Relaxed structures: amorphous SiO2/HfO2 with an oxide layer of 75% Ho and 25% W

Each slab has the added oxide between SiO2 below and HfO2 above. Learned potentials melted, quenched and relaxed it. DFT then relaxed only its middle, for up to 12 steps.

A slab (Hf24Ho6O111Si24W2), relaxed in r2SCAN:
167
Lattice="10.5 0 0 0 10.5 0 0 0 30" pbc="T T F"
O 7.487 4.775 5.363
O 4.785 4.361 5.472
O 6.222 2.207 5.635
O 2.153 3.563 5.832
O 9.976 4.324 5.796
O 9.567 6.902 5.828
Si 6.265 3.812 5.921
O 1.538 8.068 6.048
O 0.274 1.742 6.122
Si 8.825 5.439 6.126
O 9.984 9.557 6.217
O 6.051 10.086 6.195
O 8.296 1.01 6.289
Si 0.625 3.317 6.366
Si 3.409 4.463 6.355
O 2.889 5.972 6.377
O 4.306 8.141 6.452
Si 6.728 1.001 6.619
Si 10.488 8.053 6.566
Si 9.77 0.587 6.71
Si 2.859 7.511 6.817
Si 5.507 8.925 7.198
O 6.395 3.799 7.542
O 8.242 5.737 7.612
O 6.797 7.999 7.636
O 0.604 3.731 7.921
O 3.838 4.085 7.889
O 6.477 1.127 8.247
O 0.049 7.833 8.218
O 9.853 0.628 8.316
Si 7.15 6.618 8.429
O 2.609 7.785 8.4
O 4.895 9.647 8.517
Si 5.287 4.387 8.551
O 5.663 5.964 8.617
Si 1.276 8.153 9.227
Si 0.466 3.396 9.504
Si 0.238 0.505 9.645
O 1.214 9.722 9.645
Si 6.181 1.899 9.691
O 1.076 1.874 9.823
O 5.505 3.386 9.795
O 7.68 6.713 9.943
O 9.486 3.366 10.066
Si 5.212 9.839 10.077
O 1.317 4.538 10.31
O 5.026 0.935 10.428
O 6.817 9.583 10.406
O 1.24 7.22 10.506
O 9.518 0.345 10.761
O 7.286 1.819 10.843
O 4.176 9.097 11.055
Si 0.837 5.81 11.188
O 9.032 8.409 11.22
Si 8.263 9.808 11.164
O 9.724 5.813 11.373
Si 8.472 6.859 11.366
Ho 9.184 2.42 11.925
O 2.452 0.237 12.429
Si 3.501 9.49 12.512
O 1.623 5.819 12.604
Ho 6.153 1.093 12.714
O 7.622 6.742 12.704
O 7.933 10.345 12.665
O 0.521 2.009 12.918
O 2.754 8.179 13.051
O 7.629 2.689 13.438
O 0.086 7.782 13.413
O 4.723 10.03 13.447
Si 1.534 7.198 13.49
Si 1.596 1.05 13.593
Ho 9.264 9.225 14.189
O 0.763 10.366 14.413
Ho 6.879 6.441 14.738
O 4.721 6.757 14.713
O 2.607 1.607 14.753
O 5.763 1.742 14.775
Si 6.785 3.017 14.811
O 6.164 4.451 14.766
O 1.891 6.732 15.047
O 8.864 0.643 15.409
O 7.927 8.23 15.472
Ho 4.214 0.331 15.593
W 3.448 6.077 15.731
O 3.289 4.328 15.779
O 0.052 3.082 16.022
Si 1.06 9.896 16.002
O 10.391 8.806 16.15
O 2.598 9.514 16.112
O 7.747 2.942 16.167
W 9.268 1.961 16.506
O 0.603 0.701 16.922
Ho 2.123 2.712 16.88
O 7.383 6.19 16.944
Hf 8.896 7.792 17.239
O 3.842 1.457 17.337
O 10.214 6.404 17.405
O 3.837 6.558 17.367
O 9.14 1.709 18.297
O 9.313 9.403 18.625
O 1.81 4.281 18.716
O 4.992 9.687 18.733
Hf 7.088 5.531 18.776
O 1.766 1.736 18.904
O 5.322 4.373 18.857
O 8.89 4.457 18.953
O 1.834 9.68 18.979
Hf 0.163 0.437 19.137
Hf 3.491 0.434 19.081
O 1.979 6.791 19.123
Hf 0.244 5.702 19.157
O 8.247 7.146 19.222
Hf 3.794 5.895 19.412
O 5.645 6.868 19.454
O 7.088 2.075 20.248
O 3.818 2.019 20.329
Hf 1.828 3.12 20.422
Hf 8.773 3.118 20.445
Hf 5.283 8.639 20.388
Hf 5.482 3.171 20.486
Hf 1.847 8.303 20.48
Hf 8.925 8.551 20.455
O 10.459 1.951 20.551
O 0.033 7.234 20.552
O 3.648 7.343 20.804
O 0.214 4.467 20.901
O 3.53 4.516 20.903
O 7.107 4.587 20.91
O 7.114 9.403 20.903
O 0.087 9.798 20.907
O 3.574 9.837 20.937
O 1.855 3.349 22.574
O 5.357 3.346 22.573
O 8.852 3.348 22.572
O 1.859 8.599 22.578
O 5.353 8.598 22.572
O 8.854 8.597 22.575
O 1.855 0.627 22.77
O 5.353 0.626 22.771
O 8.854 0.624 22.769
O 1.855 5.877 22.769
O 5.355 5.875 22.767
O 8.855 5.876 22.769
Hf 0.104 4.764 23.056
Hf 3.605 4.763 23.055
Hf 7.104 4.763 23.055
Hf 0.104 10.014 23.059
Hf 3.604 10.012 23.06
Hf 7.102 10.013 23.057
Hf 1.855 2.1 24.159
Hf 5.354 2.1 24.16
Hf 8.853 2.101 24.157
Hf 1.857 7.348 24.161
Hf 5.355 7.349 24.157
Hf 8.855 7.349 24.16
O 0.102 3.396 24.53
O 3.606 3.395 24.531
O 7.104 3.397 24.533
O 0.104 8.645 24.535
O 3.608 8.644 24.537
O 7.102 8.646 24.532
O 0.104 0.955 24.584
O 3.602 0.953 24.586
O 7.105 0.954 24.581
O 0.106 6.204 24.583
O 3.606 6.202 24.582
O 7.105 6.204 24.581

A slab (Hf24Ho6O111Si24W2), relaxed in r2SCAN:
167
Lattice="10.5 0 0 0 10.5 0 0 0 30" pbc="T T F"
O 8.751 1.072 5.417
O 0.899 1.515 5.533
O 9.747 3.645 5.624
O 7.981 8.925 5.694
O 6.188 0.344 5.894
O 3.649 1.097 5.948
O 9.071 6.394 5.901
Si 9.928 2.061 6.004
Si 7.746 10.481 6.134
O 7.373 4.471 6.273
Si 8.949 4.845 6.406
Si 2.13 1.106 6.532
Si 8.864 7.868 6.576
Si 5.07 1.144 6.747
O 10.311 8.581 6.655
O 5.533 2.681 6.913
O 1.906 10.106 7.108
Si 6.373 3.944 7.423
O 9.815 1.931 7.633
O 8.029 0.079 7.74
O 2.064 2.247 7.665
O 5.334 5.141 7.764
Si 0.784 9.171 7.792
O 9.45 4.824 7.963
O 8.181 7.773 8.061
O 4.922 0.519 8.247
O 1.421 7.861 8.477
Si 9.256 0.728 8.572
O 7.304 3.575 8.717
O 10.433 10.126 8.804
O 3.167 4.187 8.914
Si 4.35 5.271 9.033
Si 2.384 2.801 9.129
O 3.718 6.763 9.112
Si 8.498 4.546 9.247
O 7.742 5.873 9.709
Si 2.128 7.08 9.664
Si 8.107 7.426 9.672
Si 4.569 0.676 9.825
O 3.324 1.751 9.944
O 8.987 1.274 10.036
O 1.289 5.757 10.114
O 1.201 3.122 10.157
O 5.257 4.848 10.256
O 9.583 7.704 10.315
O 4.134 9.795 10.443
O 9.464 4.226 10.498
O 5.847 1.306 10.663
O 6.938 7.982 10.699
Si 0.55 4.473 10.824
O 1.739 8.155 10.929
Si 0.063 8.347 11.444
Si 9.489 0.916 11.547
O 10.077 9.9 11.601
Si 5.277 4.511 11.823
Si 6.545 1.849 12.009
O 6.563 3.482 12.054
Si 6.48 7.415 12.194
O 8.07 1.325 12.3
O 0.065 1.825 12.278
O 3.885 3.912 12.291
Ho 3.445 9.154 12.324
O 0.727 4.411 12.411
O 5.706 5.97 12.422
Ho 2.128 2.762 12.915
O 0.133 7.702 12.872
O 5.386 8.362 12.928
O 7.892 7.235 12.991
O 3.257 0.679 13.176
O 5.786 1.387 13.36
Ho 9.46 3.235 13.765
Si 4.403 1.214 14.186
O 2.853 8.264 14.226
Si 8.162 6.634 14.477
O 0.814 2.592 14.726
O 3.804 2.664 14.672
O 8.683 5.1 14.703
Ho 0.741 8.318 14.783
Ho 4.603 7.199 14.974
O 8.555 1.921 15.127
O 6.683 6.445 15.172
O 4.989 0.39 15.44
O 3.993 5.205 15.424
O 9.108 7.604 15.38
O 7.322 9.657 15.827
Si 4.236 3.712 15.876
O 10.272 9.924 15.933
O 2.424 0.535 16.092
Hf 7.109 1.043 16.096
Hf 0.637 1.204 16.152
O 5.864 3.393 16.237
O 1.184 6.869 16.348
Hf 7.327 5.16 16.741
O 4.947 8.193 16.927
Hf 8.606 8.849 17.045
Hf 4.058 10.179 17.152
O 3.556 3.218 17.283
O 8.382 3.688 17.492
O 2.424 8.899 17.486
O 7.638 6.982 17.596
O 8.413 0.705 17.666
O 5.733 1.012 17.823
O 0.503 2.102 18.019
W 1.44 7.507 17.956
O 5.873 5.181 18.155
O 10.308 8.47 18.341
Hf 5.474 3.18 18.425
O 2.857 6.47 18.52
O 3.21 0.825 18.589
O 0.194 5.922 18.552
Hf 5.865 7.576 18.659
Hf 8.995 2.331 18.832
O 7.368 9.028 18.945
Hf 2.245 2.556 19.069
O 4.795 9.313 19.228
O 7.031 2.448 19.449
Hf 6.708 0.379 19.71
O 4.05 3.622 19.74
O 1.569 4.185 20.033
O 9.467 3.905 20.111
W 10.454 5.399 20.23
Hf 3.374 5.478 20.221
O 1.679 9.095 20.161
O 8.767 0.747 20.343
Hf 3.282 10.247 20.294
O 5.016 6.669 20.402
Ho 10.105 9.191 20.479
O 9.252 6.772 20.634
O 5.105 1.003 20.697
O 1.937 1.4 20.657
O 1.579 6.483 20.764
O 3.47 0.026 22.312
O 6.974 0.024 22.313
O 10.469 0.031 22.315
O 3.468 5.274 22.317
O 6.97 5.275 22.315
O 10.476 5.281 22.32
O 3.471 2.552 22.509
O 6.973 2.551 22.509
O 10.472 2.559 22.506
O 3.471 7.801 22.511
O 6.973 7.801 22.51
O 10.473 7.807 22.509
Hf 1.719 1.44 22.795
Hf 5.221 1.438 22.797
Hf 8.723 1.439 22.798
Hf 1.721 6.688 22.803
Hf 5.221 6.688 22.8
Hf 8.724 6.69 22.799
Hf 3.471 4.023 23.9
Hf 6.972 4.023 23.898
Hf 10.473 4.025 23.901
Hf 3.473 9.274 23.897
Hf 6.974 9.274 23.898
Hf 10.473 9.277 23.899
O 1.72 0.069 24.267
O 5.221 0.067 24.269
O 8.72 0.067 24.273
O 1.72 2.875 24.324
O 5.222 2.875 24.323
O 8.724 2.876 24.326
O 1.722 5.318 24.28
O 5.22 5.316 24.273
O 8.719 5.317 24.27
O 1.722 8.128 24.327
O 5.223 8.126 24.323
O 8.723 8.126 24.326

A slab (Hf24Ho6O111Si24W2), relaxed in r2SCAN:
167
Lattice="10.5 0 0 0 10.5 0 0 0 30" pbc="T T F"
O 8.5 3.417 5.09
O 6.526 1.433 5.608
Si 7.221 2.867 6.009
O 3.839 0.305 6.178
O 5.876 3.805 6.222
Si 9.366 3.855 6.479
Si 5.399 0.698 6.574
O 9.153 5.465 6.631
O 0.466 3.497 6.699
O 6.089 9.77 6.842
O 1.533 9.385 7.029
Si 2.679 0.043 7.325
O 3.312 3.668 7.322
O 8.234 2.994 7.361
O 7.688 7.738 7.42
Si 4.943 3.433 7.533
O 1.906 1.447 7.557
Si 1.785 3.06 7.624
O 5.182 1.82 7.764
Si 8.811 6.591 7.752
O 10.291 7.312 7.944
Si 6.584 8.789 8.009
Si 1.046 8.331 8.208
O 5.242 8.067 8.632
O 5.672 4.279 8.712
O 2.461 7.602 8.651
O 3.459 9.999 8.671
O 8.081 5.749 8.95
O 1.367 3.552 9.12
O 7.314 9.8 9.058
Si 3.756 8.474 9.203
O 0.505 9.265 9.422
O 3.303 5.081 9.866
Si 4.876 4.75 10.042
O 7.316 1.743 10.15
Si 7.616 0.153 10.396
Si 1.937 4.315 10.438
Si 7.45 5.704 10.441
O 5.828 5.966 10.518
O 3.85 8.244 10.796
O 5.151 3.423 10.931
O 9.18 10.458 10.884
O 7.665 4.188 11.025
Si 0.125 9.65 10.959
Si 6.686 2.89 11.107
O 0.588 4.98 11.123
O 8.128 6.92 11.244
O 6.486 10.207 11.495
O 1.408 10.363 11.72
O 2.595 3.647 11.798
O 10.301 8.304 11.819
O 2.755 6.255 12.232
Si 3.698 7.575 12.265
Si 9.097 7.428 12.432
O 4.053 0.479 12.494
O 6.406 2.094 12.532
Si 5.693 0.525 12.677
Si 0.015 4.707 12.664
Si 2.589 10.271 12.92
O 9.803 3.353 13.02
Si 2.751 4.798 12.968
O 5.061 7.049 12.985
O 9.668 6.042 13.118
O 2.966 8.695 13.155
O 6.752 4.933 13.639
O 8.309 8.104 13.657
O 1.324 4.72 13.754
O 4.098 4.729 13.843
Si 5.396 5.751 13.932
O 6.251 0.174 14.106
O 1.986 0.271 14.324
Ho 7.148 2.787 14.588
O 8.786 1.46 14.886
Ho 8.118 9.942 15.038
Ho 0.058 2.722 15.064
Ho 8.087 6.301 15.083
O 5.728 6.312 15.419
O 2.595 2.924 15.556
O 8.657 4.113 15.559
O 10.272 9.374 15.663
O 5.327 2.916 15.907
O 10.023 6.531 16.308
Hf 1.673 10.063 16.267
O 8.238 8.223 16.527
O 3.832 10 16.461
O 6.595 0.185 16.616
O 0.636 1.233 16.598
O 3.518 5.32 16.583
W 3.799 3.496 16.684
Si 10.034 8.171 16.776
O 1.302 8.111 17.032
O 0.424 3.824 17.083
O 7.498 5.904 17.264
Hf 9.101 4.572 17.493
Ho 1.464 5.948 17.453
Hf 5.451 5.988 17.483
O 5.502 8.075 17.471
W 5.3 9.915 17.49
O 2.821 3.09 18.221
O 5.21 4.157 18.21
O 1.975 0.083 18.342
O 9.685 8.672 18.38
Hf 0.996 1.897 18.47
Hf 7.638 7.754 18.567
O 8.341 3.372 18.797
O 10.059 5.822 18.787
O 4.781 0.51 18.866
O 6.813 9.516 19.006
O 2.59 5.709 19.303
O 6.267 6.377 19.331
O 9.918 0.941 19.527
O 3.296 8.42 19.844
O 0.368 3.338 19.865
Ho 6.26 4.282 20.185
Hf 2.875 10.393 20.172
O 2.415 1.863 20.272
Hf 9.897 9.36 20.343
Hf 2.546 3.841 20.433
O 8.586 7.61 20.384
Hf 6.38 0.284 20.534
O 7.026 2.119 20.487
Hf 9.11 2.574 20.476
Hf 9.818 6.056 20.702
O 0.686 7.615 20.669
Hf 2.539 7.019 20.873
O 4.301 4.643 21.119
O 8.315 4.673 21.121
O 1.115 10.068 21.148
O 8.199 10.19 21.188
O 1.187 5.166 21.291
O 4.592 10.36 21.26
O 2.801 3.393 22.812
O 6.298 3.397 22.815
O 9.804 3.4 22.811
O 2.803 8.645 22.803
O 6.303 8.648 22.808
O 9.802 8.65 22.812
O 2.804 0.671 23.006
O 6.305 0.676 23.001
O 9.804 0.676 22.998
O 2.802 5.919 23
O 6.304 5.923 23.002
O 9.801 5.927 23.009
Hf 1.049 4.808 23.294
Hf 4.552 4.804 23.293
Hf 8.053 4.811 23.296
Hf 1.053 10.058 23.29
Hf 4.554 10.058 23.29
Hf 8.054 10.059 23.29
Hf 2.803 2.142 24.396
Hf 6.304 2.141 24.396
Hf 9.804 2.143 24.392
Hf 2.804 7.392 24.387
Hf 6.304 7.395 24.391
Hf 9.803 7.397 24.397
O 1.052 0.993 24.819
O 4.556 0.995 24.817
O 8.054 0.994 24.818
O 1.049 3.435 24.768
O 4.549 3.437 24.772
O 8.055 3.435 24.766
O 1.055 6.246 24.82
O 4.553 6.245 24.814
O 8.051 6.247 24.825
O 1.055 8.687 24.763
O 4.552 8.687 24.762
O 8.052 8.689 24.764

A slab (Hf24Ho6O111Si24W2), relaxed in r2SCAN:
167
Lattice="10.5 0 0 0 10.5 0 0 0 29" pbc="T T F"
O 1.021 2.878 5.09
O 8.848 3.365 5.07
O 9.662 0.844 5.22
O 8.934 8.699 5.217
O 3.728 3.622 5.255
O 1.872 5.429 5.277
O 8.555 5.945 5.299
O 5.6 1.878 5.558
Si 10.038 2.383 5.61
O 6.349 4.383 5.551
Si 2.183 3.877 5.685
Si 7.954 4.515 5.816
O 3.03 7.819 5.904
Si 5.149 3.364 6.003
Si 9.135 7.288 6.019
Si 8.817 10.15 5.952
O 4.617 9.996 6.072
O 7.244 10.468 6.069
Si 1.817 6.752 6.232
O 0.26 7.228 6.196
Si 5.798 0.552 6.448
Si 4.233 8.568 6.739
O 5.679 7.827 6.934
O 10.024 2.492 7.238
O 2.139 3.711 7.306
O 8.171 4.303 7.431
O 8.223 7.359 7.378
O 9.385 9.998 7.453
O 4.959 3.397 7.631
O 2.187 6.271 7.743
O 5.723 0.973 8.03
Si 6.803 7.678 8.103
Si 9.48 3.697 8.179
O 0.044 4.913 8.282
Si 1.66 4.864 8.338
O 3.749 8.803 8.253
O 1.15 9.013 8.251
Si 4.89 2.173 8.725
Si 10.202 9.527 8.734
O 3.334 1.72 9.061
O 6.27 6.543 9.085
Si 2.446 8.733 9.185
O 7.033 8.961 9.168
O 0.524 0.537 9.345
O 8.715 3.204 9.591
Si 2.087 0.877 9.835
O 2.154 4.597 9.828
O 5.944 2.583 9.892
O 9.508 8.696 9.859
O 2.137 7.494 10.162
O 2.734 9.948 10.187
Si 8.019 9.02 10.445
Si 7.329 3.205 10.505
Ho 5.293 5.919 10.858
O 8.121 10.483 11.114
O 6.879 4.568 11.208
O 2.041 1.584 11.271
Si 2.518 4.528 11.431
O 4.065 4.107 11.463
O 7.903 7.902 11.619
Si 1.571 7.304 11.693
O 10.47 6.997 11.752
O 7.54 2.325 11.918
O 10.039 1.718 11.991
O 2.45 6.011 12.091
Si 8.567 1.101 12.205
O 1.286 3.778 12.188
Si 1.037 2.197 12.353
Si 9.16 7.419 12.604
O 1.855 8.512 12.665
O 5.52 6.127 12.92
O 4.04 10.431 13.104
Ho 5.694 3.855 13.254
O 8.592 6.232 13.484
O 9.451 8.665 13.627
O 8.486 0.552 13.717
O 1.444 1.648 13.81
Ho 2.024 10.002 14.021
O 3.647 4.324 14.145
O 5.696 1.666 14.464
Ho 6.662 6.825 14.518
O 6.105 9.136 14.486
W 5.012 0.037 14.556
Si 9.189 9.904 14.664
O 6.899 4.648 14.751
O 0.882 4.655 14.954
Ho 8.991 4.842 15.229
O 0.18 10.352 15.176
W 2.577 4.665 15.496
O 3.597 10.189 15.722
Ho 0.663 1.892 15.953
O 3.224 6.308 15.964
O 8.334 9.673 15.992
O 2.774 2.913 16.112
O 9.269 2.868 16.063
O 8.221 6.644 16.169
O 2.102 4.741 17.642
O 2.047 1.122 17.71
O 9.942 4.813 17.732
O 10.005 1.138 17.788
O 7.435 1.253 17.82
O 7.435 4.589 17.825
O 4.622 8.216 17.788
O 2.075 8.26 17.762
O 4.597 1.203 17.887
O 4.582 4.638 17.867
Hf 8.675 10.069 17.93
O 9.64 8.205 17.993
Hf 3.363 2.907 18.149
Hf 8.57 2.925 18.055
Hf 8.636 6.353 18.062
Hf 3.286 6.52 18.06
Hf 3.302 9.944 18.072
O 7.077 9.688 19.127
O 7.028 6.617 19.248
Hf 6.009 1.188 19.311
Hf 0.727 4.728 19.308
Hf 5.985 4.657 19.297
Hf 0.683 8.214 19.326
Hf 0.764 1.157 19.39
Hf 5.779 8.184 19.418
O 1.872 2.961 19.512
O 1.843 6.457 19.512
O 7.079 2.921 19.616
O 1.897 9.944 19.597
O 9.84 2.961 19.72
O 4.607 2.923 19.817
O 4.535 6.445 19.791
O 9.857 6.391 19.825
O 4.561 9.946 19.796
O 9.842 10.024 19.785
O 0.48 1.197 21.455
O 5.733 1.2 21.475
O 0.481 4.692 21.459
O 5.731 4.698 21.474
O 0.481 8.198 21.457
O 5.734 8.194 21.473
O 8.453 8.193 21.649
O 3.205 1.196 21.662
O 8.452 1.193 21.659
O 3.207 4.692 21.665
O 8.452 4.695 21.652
O 3.208 8.197 21.664
Hf 9.57 2.944 21.937
Hf 9.572 6.444 21.937
Hf 9.569 9.944 21.936
Hf 4.323 2.944 21.96
Hf 4.324 6.446 21.957
Hf 4.322 9.947 21.956
Hf 1.729 1.194 23.045
Hf 1.733 4.691 23.047
Hf 1.732 8.195 23.044
Hf 6.988 1.192 23.056
Hf 6.989 4.694 23.053
Hf 6.99 8.191 23.052
O 0.438 2.943 23.412
O 5.694 2.948 23.433
O 0.439 6.445 23.411
O 5.693 6.445 23.433
O 0.437 9.949 23.41
O 5.693 9.947 23.428
O 2.88 2.941 23.481
O 8.137 2.945 23.47
O 2.879 6.444 23.474
O 8.137 6.444 23.468
O 2.878 9.944 23.477
O 8.136 9.938 23.47

A slab (Hf24Ho6O111Si24W2), relaxed in r2SCAN:
167
Lattice="10.5 0 0 0 10.5 0 0 0 30" pbc="T T F"
O 0.058 4.29 5.316
O 0.013 8.662 5.309
O 9.067 2.102 5.425
O 8.322 10.027 5.387
O 1.52 6.485 5.559
O 8.272 7.332 5.582
O 2.578 8.879 5.648
O 6.614 1.457 5.706
O 2.605 4.09 5.681
O 8.034 4.657 5.779
Si 9.26 3.594 5.985
Si 1.286 8.006 6.037
Si 9.034 8.709 5.958
Si 8.101 0.973 6.061
Si 1.323 4.971 6.056
O 4.821 10.1 6.072
O 4.25 2.17 6.165
O 4.728 7.453 6.202
O 4.949 4.838 6.504
Si 3.943 8.838 6.498
Si 5.319 1.043 6.561
Si 3.852 3.66 6.594
Si 8.076 6.075 6.586
Si 5.199 6.271 7.208
O 6.773 6.34 7.47
O 9.481 3.463 7.603
O 1.049 8.034 7.649
O 9.126 8.83 7.582
O 8.233 0.871 7.684
O 1.112 4.947 7.684
O 9.29 6.03 7.667
O 3.565 8.89 8.077
O 5.707 0.946 8.152
O 3.523 3.583 8.154
Si 10.117 4.784 8.306
Si 10.39 8.672 8.585
O 4.507 6.543 8.656
Si 7.152 0.854 8.903
O 1.491 1.993 8.931
O 0.294 10.11 9.225
Si 2.726 2.952 9.379
Si 3.892 7.904 9.356
O 7.343 2.202 9.799
O 10.028 7.668 9.779
Si 0.68 1.007 9.923
O 9.929 4.793 9.87
O 7.395 10.141 9.975
O 2.018 4.124 10.237
O 2.522 7.521 10.215
O 9.901 1.902 10.321
O 3.647 2.106 10.444
O 4.803 8.605 10.464
Si 8.469 2.26 10.96
O 1.587 0.746 11.257
Si 9.476 4.868 11.403
Si 9.757 7.669 11.357
Si 7.848 10.088 11.555
O 8.406 3.701 11.682
O 8.885 6.341 11.739
Si 2.891 1.591 11.818
Si 1.856 4.306 11.829
Si 2.233 7.168 11.768
O 9.086 9.065 11.755
O 8.234 1.088 12.039
O 2.687 5.652 12.115
O 0.665 7.464 12.129
O 0.309 4.572 12.275
Ho 4.678 9.203 12.466
O 2.373 2.965 12.563
O 6.759 9.665 12.636
O 3.771 0.694 12.801
O 2.935 8.03 12.934
O 5.615 7.8 14.147
O 1.744 5.638 14.657
O 9.825 3.34 14.801
Ho 7.121 9.45 14.836
O 2.241 10.067 14.851
Ho 2.004 7.826 14.96
O 8.981 8.418 15.002
O 8.043 1.053 15.088
O 3.409 2.567 15.117
O 5.097 0.047 15.259
W 3.471 0.778 15.377
Si 5.292 6.813 15.373
O 5.463 5.16 15.467
Hf 0.08 5.165 15.553
W 9.216 2.065 15.917
O 3.748 6.985 15.875
Ho 3.283 4.605 16.001
O 8.733 5.779 16.163
O 0.501 7.098 16.532
O 6.396 7.235 16.53
O 0 1.057 16.606
O 1.156 4.096 16.737
Hf 9.023 7.774 16.779
O 7.587 9.459 17.04
O 3.05 0.759 17.099
Ho 6.988 4.894 17.117
O 8.377 3.002 17.207
O 5.856 1.941 18.009
O 3.397 3.563 18.197
O 5.033 9.393 18.248
Hf 6.655 0.122 18.365
Ho 1.246 0.381 18.439
O 10.125 8.808 18.37
O 5.385 5.657 18.524
O 2.526 5.985 18.461
Hf 6.033 7.618 18.54
O 7.913 6.567 18.567
Hf 1.461 4.096 18.736
O 0.378 2.449 19.026
O 0.009 5.512 19.037
O 2.324 9.015 18.965
O 8.499 0.636 19.087
Hf 1.165 7.38 19.099
Hf 4.491 2.32 19.352
O 7.242 8.892 19.602
O 3.007 0.999 19.756
Hf 9.157 2.227 20.018
Hf 3.88 5.648 19.99
O 4.608 7.562 20.038
Hf 9.143 9.354 20.146
Hf 3.971 9.585 20.07
O 8.23 3.987 20.163
Hf 8.903 5.868 20.17
O 5.557 0.554 20.318
O 0.2 0.132 20.526
O 5.154 3.891 20.48
O 2.19 4.207 20.649
O 10.075 7.597 20.626
O 2.067 6.918 20.869
O 7.939 1.59 21.588
O 10.381 2.268 21.741
O 2.885 9.771 21.81
O 10.135 5.337 21.895
O 7.916 6.471 21.964
O 8.088 9.302 22.02
O 4.499 5.685 22.081
O 5.404 9.059 22.162
Hf 1.007 3.854 22.326
Hf 5.991 4.167 22.347
Hf 6.433 0.405 22.429
Hf 1.292 0.508 22.362
O 5.296 2.245 22.502
Hf 0.899 7.115 22.584
O 0.441 9.084 22.698
O 2.32 2.404 22.853
Hf 6.57 7.588 23.109
Hf 8.99 2.09 23.272
O 1.935 5.311 23.332
O 7.624 3.585 23.394
Hf 8.779 5.398 23.489
Hf 3.778 9.225 23.565
Hf 9.163 9.368 23.731
O 6.501 5.661 23.796
O 2.482 7.638 23.791
O 7.813 0.546 23.938
O 10.311 0.64 23.882
Hf 3.905 1.995 23.935
O 10.087 3.778 23.915
Hf 3.789 5.898 23.895
O 9.862 7.058 23.975
O 2.584 0.287 24.095
O 5.097 0.306 24.055
O 4.867 7.611 24.328
O 4.236 3.945 24.41
O 7.629 8.346 24.502
